Relaxed structures from a DFT study of an adlayer of N(CH3)2 on Si-terminated C49-TiSi2(021) (axes a < c < b)

They can include metastable forms and reference structures, such as a clean host or a free molecule. Learned potentials proposed many of the starting structures, and made any amorphous part.

A slab (C10H30N5Si60Ti30), relaxed in rev-vdW-DF2 with the first 50 atoms held:
135
Lattice="11.7086 0 0 -1.6479 11.592 0 0 0 25" pbc="T T F"
Si 1.822 2.099 6
Si 10.859 4.418 6
Si 8.188 6.736 6
Si 5.517 9.055 6
Si 2.845 11.373 6
Si 8.806 2.053 6.371
Si 6.135 4.371 6.371
Si 3.464 6.689 6.371
Si 0.793 9.008 6.371
Si 9.83 11.326 6.371
Ti 7.108 0.096 7.026
Ti 4.437 2.414 7.026
Ti 1.766 4.732 7.026
Ti -0.906 7.051 7.026
Ti 8.132 9.369 7.026
Ti 11.299 2.226 7.299
Ti 8.627 4.544 7.299
Ti 5.956 6.863 7.299
Ti 3.285 9.181 7.299
Ti 0.614 11.499 7.299
Si 9.6 0.269 7.954
Si 6.929 2.587 7.954
Si 4.258 4.906 7.954
Si 1.586 7.224 7.954
Si -1.085 9.543 7.954
Si 4.876 0.222 8.325
Si 2.205 2.541 8.325
Si -0.466 4.859 8.325
Si 8.571 7.177 8.325
Si 5.9 9.496 8.325
Si 0.732 0.844 9.162
Si 9.77 3.162 9.162
Si 7.098 5.481 9.162
Si 4.427 7.799 9.162
Si 1.756 10.117 9.162
Si 7.717 0.797 9.533
Si 5.045 3.115 9.533
Si 2.374 5.434 9.533
Si -0.297 7.752 9.533
Si 8.74 10.07 9.533
Ti 3.347 1.158 10.188
Ti 0.676 3.477 10.188
Ti 9.713 5.795 10.188
Ti 7.042 8.114 10.188
Ti 4.371 10.432 10.188
Ti 10.209 0.97 10.46
Ti 7.538 3.289 10.46
Ti 4.866 5.607 10.46
Ti 2.195 7.926 10.46
Ti -0.476 10.244 10.46
Si 5.847 1.338 11.144
Si 3.184 3.647 11.127
Si 0.506 5.979 11.144
Si 9.537 8.302 11.118
Si 6.865 10.625 11.14
Si 1.132 1.31 11.497
Si 10.152 3.6 11.487
Si 7.502 5.941 11.49
Si 4.797 8.23 11.475
Si 2.13 10.552 11.481
Si 8.693 1.925 12.313
Si 6.032 4.253 12.312
Si 3.328 6.529 12.312
Si 0.659 8.854 12.311
Si 9.733 11.213 12.325
Si 1.28 4.128 12.823
Si 10.277 6.485 12.817
Si 7.622 8.802 12.779
Si 3.952 1.795 12.862
Si 4.963 11.086 12.941
Ti 11.259 2.153 13.321
Ti 8.559 4.508 13.31
Ti 5.9 6.78 13.256
Ti 3.187 9.07 13.288
Ti 0.529 11.425 13.27
Ti 6.476 2.084 13.574
Ti 3.829 4.323 13.584
Ti 10.105 9.032 13.585
Ti 7.516 11.345 13.584
Ti 1.1 6.665 13.704
Si -0.643 4.657 14.243
Si 2.106 2.339 14.296
Si 8.393 7.078 14.288
Si 5.727 9.181 14.292
Si 3.007 11.526 14.321
Si 8.896 2.2 14.624
Si 3.595 6.764 14.611
Si 0.83 9.152 14.607
Si 6.183 4.438 14.765
Si 9.84 11.359 14.784
N 0.204 5.635 15.577
H 1.806 4.253 15.895
H 10.315 7.019 15.901
H 6.364 11.497 15.877
N 4.901 0.104 16.046
H 5.053 2.207 16.023
N 6.005 9.419 16
H 3.074 9.625 16.441
N 11.69 0.002 16.515
H 11.384 2.077 16.526
N 6.377 4.667 16.499
H 8.474 4.732 16.459
C 1.135 4.908 16.465
C -0.646 6.45 16.468
H 5.657 7.399 16.487
C 6.518 10.65 16.571
C 4.979 1.375 16.74
H 4.305 4.513 16.823
H 7.595 10.583 16.815
C 6.076 8.312 16.933
H 10.156 9.523 16.858
H 1.75 5.642 17.013
H -0.006 7.167 17.012
C 3.05 10.59 16.965
C 0.13 1.293 17.15
H 0.573 4.297 17.197
C 7.646 4.806 17.179
H 10.544 5.807 17.204
H 7.125 8.092 17.221
H 1.195 1.567 17.307
H 5.863 1.411 17.408
H 4.075 1.549 17.36
C 5.233 4.686 17.389
C -1.315 10.472 17.365
H 2.077 10.682 17.492
H 5.975 10.908 17.502
H -0.235 10.458 17.621
H 7.73 5.784 17.695
H 3.843 10.578 17.734
H 7.779 4.009 17.939
H 5.136 5.659 17.912
H 5.511 8.553 17.856
H 11.333 1.296 18.135
H 5.32 3.9 18.164
H 9.822 10.513 18.311

A slab (C12H36N6Si60Ti30), relaxed in rev-vdW-DF2 with the first 50 atoms held:
144
Lattice="11.7086 0 0 -1.6479 11.592 0 0 0 25" pbc="T T F"
Si 1.822 2.099 6
Si 10.859 4.418 6
Si 8.188 6.736 6
Si 5.517 9.055 6
Si 2.845 11.373 6
Si 8.806 2.053 6.371
Si 6.135 4.371 6.371
Si 3.464 6.689 6.371
Si 0.793 9.008 6.371
Si 9.83 11.326 6.371
Ti 7.108 0.096 7.026
Ti 4.437 2.414 7.026
Ti 1.766 4.732 7.026
Ti -0.906 7.051 7.026
Ti 8.132 9.369 7.026
Ti 11.299 2.226 7.299
Ti 8.627 4.544 7.299
Ti 5.956 6.863 7.299
Ti 3.285 9.181 7.299
Ti 0.614 11.499 7.299
Si 9.6 0.269 7.954
Si 6.929 2.587 7.954
Si 4.258 4.906 7.954
Si 1.586 7.224 7.954
Si -1.085 9.543 7.954
Si 4.876 0.222 8.325
Si 2.205 2.541 8.325
Si -0.466 4.859 8.325
Si 8.571 7.177 8.325
Si 5.9 9.496 8.325
Si 0.732 0.844 9.162
Si 9.77 3.162 9.162
Si 7.098 5.481 9.162
Si 4.427 7.799 9.162
Si 1.756 10.117 9.162
Si 7.717 0.797 9.533
Si 5.045 3.115 9.533
Si 2.374 5.434 9.533
Si -0.297 7.752 9.533
Si 8.74 10.07 9.533
Ti 3.347 1.158 10.188
Ti 0.676 3.477 10.188
Ti 9.713 5.795 10.188
Ti 7.042 8.114 10.188
Ti 4.371 10.432 10.188
Ti 10.209 0.97 10.46
Ti 7.538 3.289 10.46
Ti 4.866 5.607 10.46
Ti 2.195 7.926 10.46
Ti -0.476 10.244 10.46
Si 5.85 1.334 11.106
Si 3.168 3.673 11.131
Si 0.509 5.984 11.127
Si 9.545 8.291 11.145
Si 6.886 10.607 11.135
Si 1.091 1.281 11.482
Si 10.168 3.611 11.494
Si 7.464 5.913 11.486
Si 4.799 8.213 11.497
Si 2.158 10.577 11.488
Si 8.703 1.919 12.341
Si 5.984 4.216 12.295
Si 0.7 8.898 12.334
Si 9.68 11.18 12.301
Si 3.349 6.556 12.384
Si 3.929 1.842 12.759
Si 1.226 4.153 12.826
Si 10.302 6.459 12.809
Si 4.964 11.09 12.757
Si 7.639 8.759 12.913
Ti 8.56 4.439 13.249
Ti 11.199 2.158 13.329
Ti 5.872 6.752 13.349
Ti 3.218 9.118 13.284
Ti 0.565 11.432 13.268
Ti 6.467 2.019 13.556
Ti 1.107 6.701 13.613
Ti 10.225 9.008 13.574
Ti 3.736 4.352 13.691
Ti 7.435 11.323 13.7
Si 4.727 0.049 14.164
Si 2.031 2.286 14.206
Si -0.631 4.734 14.311
Si 8.42 6.836 14.3
Si 5.676 9.262 14.262
Si 6.216 4.428 14.589
Si 9.928 11.429 14.592
Si 8.785 2.117 14.817
Si 0.871 9.07 14.803
Si 3.438 6.727 14.88
N 2.853 3.207 15.569
N 6.497 10.294 15.563
H 4.544 1.924 15.809
H 8.188 9.06 15.772
H 10.214 8.417 15.917
H 6.506 0.004 15.966
H 1.224 4.526 15.99
N 8.809 6.837 16.017
C 3.824 2.489 16.415
C 7.512 9.636 16.398
N 1.108 9.718 16.445
H 11.059 2.156 16.507
C 1.944 3.884 16.513
H 5.79 7.001 16.474
H 3.193 9.437 16.464
C 5.63 11.028 16.5
N 8.976 2.409 16.555
H 7.52 5.259 16.56
N 3.695 6.928 16.619
C 9.902 7.591 16.582
H -0.901 6.965 16.728
H 2.676 11.123 16.724
H -0.921 10.194 16.825
H 6.913 2.626 16.904
C 2.422 10.062 16.938
H 8.096 10.409 16.928
H 4.381 3.227 17.019
C 8.359 5.841 16.965
H 7.907 0.136 17.064
H 3.304 1.789 17.098
H 1.396 3.142 17.124
H 1.641 6.916 17.09
H 7.047 8.964 17.143
C 10.257 2.378 17.226
H 2.549 4.503 17.185
H 9.176 5.133 17.206
C 5 6.959 17.239
H 5.155 10.33 17.214
C 0.074 10.322 17.267
H 0.24 11.412 17.39
C 7.861 2.595 17.462
C 2.619 6.95 17.591
H 9.615 8.036 17.556
H 10.494 3.349 17.708
H 5.178 6.06 17.867
H 8.028 6.324 17.906
H 5.108 7.846 17.899
H 10.277 1.599 18.017
H 7.956 3.533 18.039
H 2.471 9.923 18.035
H 7.798 1.775 18.205
H 2.659 7.862 18.212
H 2.688 6.093 18.291
H 0.069 9.868 18.278

A slab (C12H36N6Si60Ti30), relaxed in rev-vdW-DF2 with the first 50 atoms held:
144
Lattice="11.7086 0 0 -1.6479 11.592 0 0 0 25" pbc="T T F"
Si 1.822 2.099 6
Si 10.859 4.418 6
Si 8.188 6.736 6
Si 5.517 9.055 6
Si 2.845 11.373 6
Si 8.806 2.053 6.371
Si 6.135 4.371 6.371
Si 3.464 6.689 6.371
Si 0.793 9.008 6.371
Si 9.83 11.326 6.371
Ti 7.108 0.096 7.026
Ti 4.437 2.414 7.026
Ti 1.766 4.732 7.026
Ti -0.906 7.051 7.026
Ti 8.132 9.369 7.026
Ti 11.299 2.226 7.299
Ti 8.627 4.544 7.299
Ti 5.956 6.863 7.299
Ti 3.285 9.181 7.299
Ti 0.614 11.499 7.299
Si 9.6 0.269 7.954
Si 6.929 2.587 7.954
Si 4.258 4.906 7.954
Si 1.586 7.224 7.954
Si -1.085 9.543 7.954
Si 4.876 0.222 8.325
Si 2.205 2.541 8.325
Si -0.466 4.859 8.325
Si 8.571 7.177 8.325
Si 5.9 9.496 8.325
Si 0.732 0.844 9.162
Si 9.77 3.162 9.162
Si 7.098 5.481 9.162
Si 4.427 7.799 9.162
Si 1.756 10.117 9.162
Si 7.717 0.797 9.533
Si 5.045 3.115 9.533
Si 2.374 5.434 9.533
Si -0.297 7.752 9.533
Si 8.74 10.07 9.533
Ti 3.347 1.158 10.188
Ti 0.676 3.477 10.188
Ti 9.713 5.795 10.188
Ti 7.042 8.114 10.188
Ti 4.371 10.432 10.188
Ti 10.209 0.97 10.46
Ti 7.538 3.289 10.46
Ti 4.866 5.607 10.46
Ti 2.195 7.926 10.46
Ti -0.476 10.244 10.46
Si 5.85 1.334 11.106
Si 3.168 3.673 11.132
Si 0.509 5.984 11.128
Si 9.545 8.291 11.145
Si 6.885 10.608 11.135
Si 1.091 1.281 11.482
Si 10.168 3.611 11.494
Si 7.464 5.913 11.486
Si 4.799 8.213 11.497
Si 2.158 10.577 11.488
Si 8.703 1.919 12.34
Si 5.984 4.216 12.295
Si 0.7 8.898 12.334
Si 9.68 11.18 12.301
Si 3.349 6.556 12.384
Si 3.929 1.842 12.76
Si 1.226 4.153 12.826
Si 10.302 6.458 12.809
Si 4.964 11.09 12.757
Si 7.639 8.759 12.913
Ti 8.56 4.439 13.249
Ti 11.199 2.157 13.329
Ti 5.872 6.751 13.348
Ti 3.218 9.119 13.284
Ti 0.565 11.432 13.268
Ti 6.467 2.019 13.556
Ti 1.107 6.701 13.613
Ti 10.225 9.008 13.574
Ti 3.737 4.351 13.691
Ti 7.435 11.323 13.7
Si 4.728 0.048 14.165
Si 2.031 2.286 14.206
Si -0.631 4.734 14.311
Si 8.42 6.836 14.3
Si 5.676 9.262 14.261
Si 6.217 4.428 14.589
Si 9.928 11.429 14.592
Si 8.785 2.116 14.816
Si 0.872 9.07 14.802
Si 3.438 6.726 14.88
N 2.852 3.207 15.569
N 6.498 10.294 15.563
H 4.543 1.924 15.81
H 8.188 9.059 15.771
H 10.216 8.415 15.917
H 6.507 0.004 15.967
H 1.225 4.527 15.991
N 8.811 6.834 16.018
C 3.823 2.489 16.415
C 7.512 9.635 16.398
N 1.108 9.717 16.445
H 11.059 2.163 16.506
C 1.944 3.884 16.514
H 5.794 6.993 16.472
H 3.192 9.435 16.466
C 5.631 11.027 16.5
N 8.975 2.409 16.554
H 7.527 5.252 16.559
N 3.699 6.925 16.619
C 9.904 7.59 16.582
H -0.9 6.964 16.728
H 2.677 11.121 16.725
H -0.922 10.192 16.824
H 6.912 2.624 16.903
C 2.421 10.06 16.939
H 8.096 10.407 16.928
H 4.38 3.226 17.02
C 8.363 5.837 16.965
H 7.907 0.134 17.066
H 3.303 1.789 17.098
H 1.395 3.142 17.124
H 1.646 6.921 17.094
H 7.046 8.963 17.143
C 10.256 2.374 17.227
H 2.549 4.502 17.186
H 9.182 5.133 17.209
C 5.005 6.949 17.237
H 5.154 10.328 17.213
C 0.073 10.322 17.266
H 0.238 11.412 17.387
C 7.86 2.594 17.462
C 2.625 6.951 17.593
H 9.616 8.033 17.557
H 10.488 3.341 17.72
H 5.181 6.046 17.86
H 8.028 6.32 17.906
H 5.116 7.831 17.902
H 10.277 1.586 18.009
H 7.954 3.531 18.04
H 2.469 9.923 18.036
H 7.797 1.772 18.204
H 2.671 7.863 18.215
H 2.692 6.093 18.292
H 0.07 9.869 18.278

A slab (C12H36N6Si60Ti30), relaxed in rev-vdW-DF2 with the first 50 atoms held:
144
Lattice="11.7086 0 0 -1.6479 11.592 0 0 0 25" pbc="T T F"
Si 1.822 2.099 6
Si 10.859 4.418 6
Si 8.188 6.736 6
Si 5.517 9.055 6
Si 2.845 11.373 6
Si 8.806 2.053 6.371
Si 6.135 4.371 6.371
Si 3.464 6.689 6.371
Si 0.793 9.008 6.371
Si 9.83 11.326 6.371
Ti 7.108 0.096 7.026
Ti 4.437 2.414 7.026
Ti 1.766 4.732 7.026
Ti -0.906 7.051 7.026
Ti 8.132 9.369 7.026
Ti 11.299 2.226 7.299
Ti 8.627 4.544 7.299
Ti 5.956 6.863 7.299
Ti 3.285 9.181 7.299
Ti 0.614 11.499 7.299
Si 9.6 0.269 7.954
Si 6.929 2.587 7.954
Si 4.258 4.906 7.954
Si 1.586 7.224 7.954
Si -1.085 9.543 7.954
Si 4.876 0.222 8.325
Si 2.205 2.541 8.325
Si -0.466 4.859 8.325
Si 8.571 7.177 8.325
Si 5.9 9.496 8.325
Si 0.732 0.844 9.162
Si 9.77 3.162 9.162
Si 7.098 5.481 9.162
Si 4.427 7.799 9.162
Si 1.756 10.117 9.162
Si 7.717 0.797 9.533
Si 5.045 3.115 9.533
Si 2.374 5.434 9.533
Si -0.297 7.752 9.533
Si 8.74 10.07 9.533
Ti 3.347 1.158 10.188
Ti 0.676 3.477 10.188
Ti 9.713 5.795 10.188
Ti 7.042 8.114 10.188
Ti 4.371 10.432 10.188
Ti 10.209 0.97 10.46
Ti 7.538 3.289 10.46
Ti 4.866 5.607 10.46
Ti 2.195 7.926 10.46
Ti -0.476 10.244 10.46
Si 5.852 1.347 11.127
Si 3.179 3.654 11.145
Si 0.519 5.971 11.135
Si 9.544 8.29 11.106
Si 6.863 10.629 11.131
Si 1.098 1.276 11.486
Si 10.142 3.576 11.497
Si 7.5 5.94 11.488
Si 4.785 8.237 11.482
Si 2.155 10.567 11.494
Si 6.043 4.262 12.334
Si 3.314 6.543 12.301
Si 0.689 8.874 12.34
Si 9.679 11.171 12.295
Si 8.691 1.919 12.384
Si 3.935 1.821 12.809
Si 10.306 6.453 12.757
Si 7.623 8.797 12.76
Si 4.921 11.108 12.825
Si 1.273 4.122 12.912
Ti 0.546 11.394 13.25
Ti 11.215 2.115 13.348
Ti 8.56 4.482 13.284
Ti 5.908 6.796 13.268
Ti 3.185 9.113 13.329
Ti 6.449 2.065 13.613
Ti 3.859 4.371 13.574
Ti 10.162 8.974 13.556
Ti 1.069 6.686 13.7
Ti 7.431 11.307 13.691
Si 8.422 7.003 14.164
Si 5.726 9.242 14.206
Si 4.713 0.097 14.31
Si 2.054 2.2 14.3
Si 11.019 4.624 14.261
Si 3.561 6.792 14.593
Si 9.912 11.383 14.589
Si 6.214 4.434 14.802
Si 0.772 9.072 14.816
Si 8.78 2.09 14.88
N 0.132 5.657 15.562
N 6.548 10.163 15.569
H 1.822 4.421 15.772
H 8.237 8.878 15.809
H 3.853 3.774 15.916
N 2.444 2.197 16.017
H 10.201 6.959 15.965
H 4.921 11.484 15.99
C 1.146 4.998 16.398
N 6.449 5.082 16.445
C 7.519 9.444 16.415
H 11.134 2.356 16.473
H 8.534 4.8 16.467
C -0.735 6.391 16.5
H 3.049 9.123 16.502
C 5.641 10.842 16.513
H 1.156 0.619 16.56
N 9.039 2.291 16.619
C 3.537 2.952 16.583
N 0.965 9.365 16.554
H 4.44 2.324 16.734
H 8.018 6.486 16.725
H 4.42 5.555 16.825
C 7.763 5.425 16.94
H 1.73 5.771 16.928
H -1.099 9.575 16.906
C 1.99 1.206 16.967
H 8.077 10.182 17.017
H 6.985 2.285 17.093
H 0.68 4.327 17.143
H -0.107 7.091 17.064
H 6.998 8.746 17.099
H 5.093 10.101 17.126
H 2.807 0.502 17.219
C 10.345 2.316 17.238
H 10.498 5.693 17.214
C 2.247 9.333 17.224
H 6.248 11.462 17.183
C 5.415 5.688 17.265
H 5.578 6.779 17.383
C -0.149 9.548 17.462
C 7.964 2.316 17.593
H 3.248 3.4 17.555
H 2.478 10.3 17.716
H 10.519 1.415 17.864
H 1.651 1.693 17.904
H 10.456 3.2 17.9
H 7.81 5.288 18.037
H 2.271 8.546 18.006
H -0.057 10.486 18.039
H 8.009 3.227 18.215
H -0.208 8.727 18.207
H 8.031 1.458 18.292
H 5.412 5.238 18.278

A slab (C12H36N6Si60Ti30), relaxed in rev-vdW-DF2 with the first 50 atoms held:
144
Lattice="11.7086 0 0 -1.6479 11.592 0 0 0 25" pbc="T T F"
Si 1.822 2.099 6
Si 10.859 4.418 6
Si 8.188 6.736 6
Si 5.517 9.055 6
Si 2.845 11.373 6
Si 8.806 2.053 6.371
Si 6.135 4.371 6.371
Si 3.464 6.689 6.371
Si 0.793 9.008 6.371
Si 9.83 11.326 6.371
Ti 7.108 0.096 7.026
Ti 4.437 2.414 7.026
Ti 1.766 4.732 7.026
Ti -0.906 7.051 7.026
Ti 8.132 9.369 7.026
Ti 11.299 2.226 7.299
Ti 8.627 4.544 7.299
Ti 5.956 6.863 7.299
Ti 3.285 9.181 7.299
Ti 0.614 11.499 7.299
Si 9.6 0.269 7.954
Si 6.929 2.587 7.954
Si 4.258 4.906 7.954
Si 1.586 7.224 7.954
Si -1.085 9.543 7.954
Si 4.876 0.222 8.325
Si 2.205 2.541 8.325
Si -0.466 4.859 8.325
Si 8.571 7.177 8.325
Si 5.9 9.496 8.325
Si 0.732 0.844 9.162
Si 9.77 3.162 9.162
Si 7.098 5.481 9.162
Si 4.427 7.799 9.162
Si 1.756 10.117 9.162
Si 7.717 0.797 9.533
Si 5.045 3.115 9.533
Si 2.374 5.434 9.533
Si -0.297 7.752 9.533
Si 8.74 10.07 9.533
Ti 3.347 1.158 10.188
Ti 0.676 3.477 10.188
Ti 9.713 5.795 10.188
Ti 7.042 8.114 10.188
Ti 4.371 10.432 10.188
Ti 10.209 0.97 10.46
Ti 7.538 3.289 10.46
Ti 4.866 5.607 10.46
Ti 2.195 7.926 10.46
Ti -0.476 10.244 10.46
Si 5.85 1.335 11.106
Si 3.168 3.673 11.131
Si 0.51 5.984 11.128
Si 9.545 8.291 11.145
Si 6.886 10.607 11.136
Si 1.091 1.282 11.482
Si 10.169 3.612 11.494
Si 7.465 5.913 11.486
Si 4.8 8.213 11.497
Si 2.158 10.577 11.488
Si 8.703 1.919 12.341
Si 5.985 4.217 12.295
Si 0.701 8.899 12.335
Si 9.68 11.18 12.301
Si 3.349 6.557 12.384
Si 3.929 1.842 12.759
Si 1.227 4.153 12.825
Si 10.303 6.459 12.809
Si 4.964 11.091 12.757
Si 7.64 8.761 12.914
Ti 8.561 4.44 13.249
Ti 11.199 2.158 13.329
Ti 5.874 6.752 13.348
Ti 3.219 9.119 13.284
Ti 0.565 11.433 13.268
Ti 6.467 2.02 13.556
Ti 1.109 6.702 13.614
Ti 10.226 9.009 13.574
Ti 3.738 4.352 13.69
Ti 7.435 11.324 13.7
Si 4.727 0.049 14.165
Si 2.032 2.286 14.206
Si -0.629 4.734 14.311
Si 8.423 6.838 14.3
Si 5.676 9.263 14.262
Si 6.218 4.429 14.589
Si 9.928 11.429 14.592
Si 8.786 2.119 14.817
Si 0.872 9.071 14.803
Si 3.441 6.726 14.88
N 2.854 3.208 15.569
N 6.497 10.297 15.563
H 4.546 1.925 15.81
H 8.183 9.059 15.772
H 10.213 8.424 15.913
H 6.506 0.008 15.965
H 1.227 4.528 15.991
N 8.815 6.838 16.017
C 3.826 2.49 16.415
C 7.51 9.637 16.399
N 1.11 9.716 16.446
H 11.062 2.161 16.504
C 1.947 3.885 16.513
H 5.801 6.984 16.469
H 3.195 9.433 16.465
C 5.63 11.032 16.5
N 8.979 2.412 16.554
H 7.542 5.247 16.558
N 3.706 6.922 16.619
C 9.902 7.601 16.581
H -0.898 6.98 16.732
H 2.679 11.119 16.724
H -0.918 10.194 16.826
H 6.918 2.638 16.907
C 2.424 10.058 16.939
H 8.097 10.41 16.927
H 4.383 3.228 17.019
C 8.374 5.838 16.964
H 7.907 0.14 17.063
H 3.306 1.79 17.098
H 1.398 3.144 17.125
H 1.653 6.922 17.098
H 7.043 8.969 17.146
C 10.261 2.373 17.225
H 2.553 4.504 17.185
H 9.197 5.139 17.209
C 5.013 6.942 17.235
H 5.154 10.335 17.214
C 0.078 10.325 17.266
H 0.244 11.416 17.382
C 7.866 2.6 17.464
C 2.634 6.95 17.596
H 9.61 8.047 17.554
H 10.496 3.338 17.72
H 5.187 6.038 17.857
H 8.035 6.319 17.905
H 5.128 7.824 17.9
H 10.281 1.584 18.006
H 7.967 3.536 18.044
H 2.472 9.921 18.036
H 7.8 1.777 18.204
H 2.683 7.861 18.217
H 2.701 6.091 18.293
H 0.074 9.877 18.279

A slab (C14H42N7Si60Ti30), relaxed in rev-vdW-DF2 with the first 50 atoms held:
153
Lattice="11.7086 0 0 -1.6479 11.592 0 0 0 25" pbc="T T F"
Si 1.822 2.099 6
Si 10.859 4.418 6
Si 8.188 6.736 6
Si 5.517 9.055 6
Si 2.845 11.373 6
Si 8.806 2.053 6.371
Si 6.135 4.371 6.371
Si 3.464 6.689 6.371
Si 0.793 9.008 6.371
Si 9.83 11.326 6.371
Ti 7.108 0.096 7.026
Ti 4.437 2.414 7.026
Ti 1.766 4.732 7.026
Ti -0.906 7.051 7.026
Ti 8.132 9.369 7.026
Ti 11.299 2.226 7.299
Ti 8.627 4.544 7.299
Ti 5.956 6.863 7.299
Ti 3.285 9.181 7.299
Ti 0.614 11.499 7.299
Si 9.6 0.269 7.954
Si 6.929 2.587 7.954
Si 4.258 4.906 7.954
Si 1.586 7.224 7.954
Si -1.085 9.543 7.954
Si 4.876 0.222 8.325
Si 2.205 2.541 8.325
Si -0.466 4.859 8.325
Si 8.571 7.177 8.325
Si 5.9 9.496 8.325
Si 0.732 0.844 9.162
Si 9.77 3.162 9.162
Si 7.098 5.481 9.162
Si 4.427 7.799 9.162
Si 1.756 10.117 9.162
Si 7.717 0.797 9.533
Si 5.045 3.115 9.533
Si 2.374 5.434 9.533
Si -0.297 7.752 9.533
Si 8.74 10.07 9.533
Ti 3.347 1.158 10.188
Ti 0.676 3.477 10.188
Ti 9.713 5.795 10.188
Ti 7.042 8.114 10.188
Ti 4.371 10.432 10.188
Ti 10.209 0.97 10.46
Ti 7.538 3.289 10.46
Ti 4.866 5.607 10.46
Ti 2.195 7.926 10.46
Ti -0.476 10.244 10.46
Si 5.862 1.351 11.135
Si 3.166 3.655 11.112
Si 0.499 5.982 11.137
Si 9.545 8.295 11.119
Si 6.881 10.621 11.137
Si 1.135 1.29 11.496
Si 10.127 3.591 11.5
Si 7.496 5.919 11.499
Si 4.791 8.228 11.475
Si 2.134 10.539 11.486
Si 3.301 6.532 12.279
Si 9.741 11.188 12.327
Si 8.677 1.936 12.371
Si 6.018 4.248 12.353
Si 0.691 8.866 12.37
Si 3.94 1.831 12.76
Si 1.23 4.143 12.8
Si 10.264 6.451 12.803
Si 7.62 8.79 12.822
Si 4.981 11.134 12.868
Ti 5.878 6.768 13.246
Ti 11.252 2.126 13.287
Ti 3.217 9.088 13.307
Ti 0.564 11.418 13.295
Ti 8.512 4.457 13.359
Ti 3.776 4.343 13.547
Ti 10.134 9.004 13.583
Ti 7.541 11.363 13.58
Ti 6.435 2.069 13.695
Ti 1.051 6.675 13.699
Si 4.676 0.033 14.245
Si 2.05 2.334 14.182
Si 11.004 4.598 14.238
Si 8.394 7.024 14.242
Si 5.7 9.207 14.229
Si 3.533 6.759 14.567
Si 6.129 4.514 14.838
Si 0.807 9.072 14.842
Si 9.925 11.354 14.798
Si 8.936 2.078 14.851
N 5.473 1.06 15.553
N 0.104 5.558 15.59
H 3.847 2.399 15.889
H 1.681 4.155 15.886
H 10.163 6.88 15.879
H 5.519 11.411 15.912
N 5.937 9.201 15.963
H 7.932 9.851 15.985
H 3.873 9.167 16.339
C 6.497 0.5 16.44
C 4.666 1.918 16.436
H 1.28 11.456 16.361
H 8.767 4.335 16.535
C 0.998 4.783 16.474
N 5.975 5.104 16.525
C -0.807 6.322 16.469
N 1.379 9.371 16.502
N -1.377 11.544 16.51
N 9.213 2.299 16.596
H 3.958 4.472 16.6
H 7.783 6.173 16.712
C 7.193 9.388 16.656
H 7.074 1.341 16.835
H 0.036 2.035 16.806
H 5.333 2.689 16.843
C 4.82 8.918 16.837
H 10.002 9.493 16.838
H 1.721 1.486 16.853
H 1.899 7.381 16.932
H 9.582 0.287 17.028
H 7.639 8.443 17.013
C 0.685 1.203 17.124
H 1.603 5.466 17.09
H -0.236 7.046 17.059
H 4.768 7.855 17.134
C 1.611 10.68 17.061
H 0.407 4.139 17.151
C 4.706 4.975 17.224
H 10.378 5.648 17.166
H 4.255 1.344 17.285
C 8.851 3.52 17.264
C 6.903 5.896 17.309
H 2.683 10.819 17.284
H 4.39 11.568 17.298
C 10.147 10.42 17.415
C 9.352 1.219 17.547
H 4.291 5.966 17.493
C 1.712 8.33 17.452
H 7.044 10.042 17.535
H 6.422 6.826 17.651
H 7.875 3.419 17.785
H 4.9 9.518 17.763
H 9.606 3.796 18.029
H 2.625 8.595 18.015
H 1.074 10.829 18.016
H -0.692 10.265 18.071
H 9.267 10.56 18.074
H 0.639 1.121 18.222
H 8.433 1.077 18.155
H 4.822 4.403 18.169
H 7.242 5.36 18.217
H 0.914 8.181 18.207
H 10.162 1.434 18.265
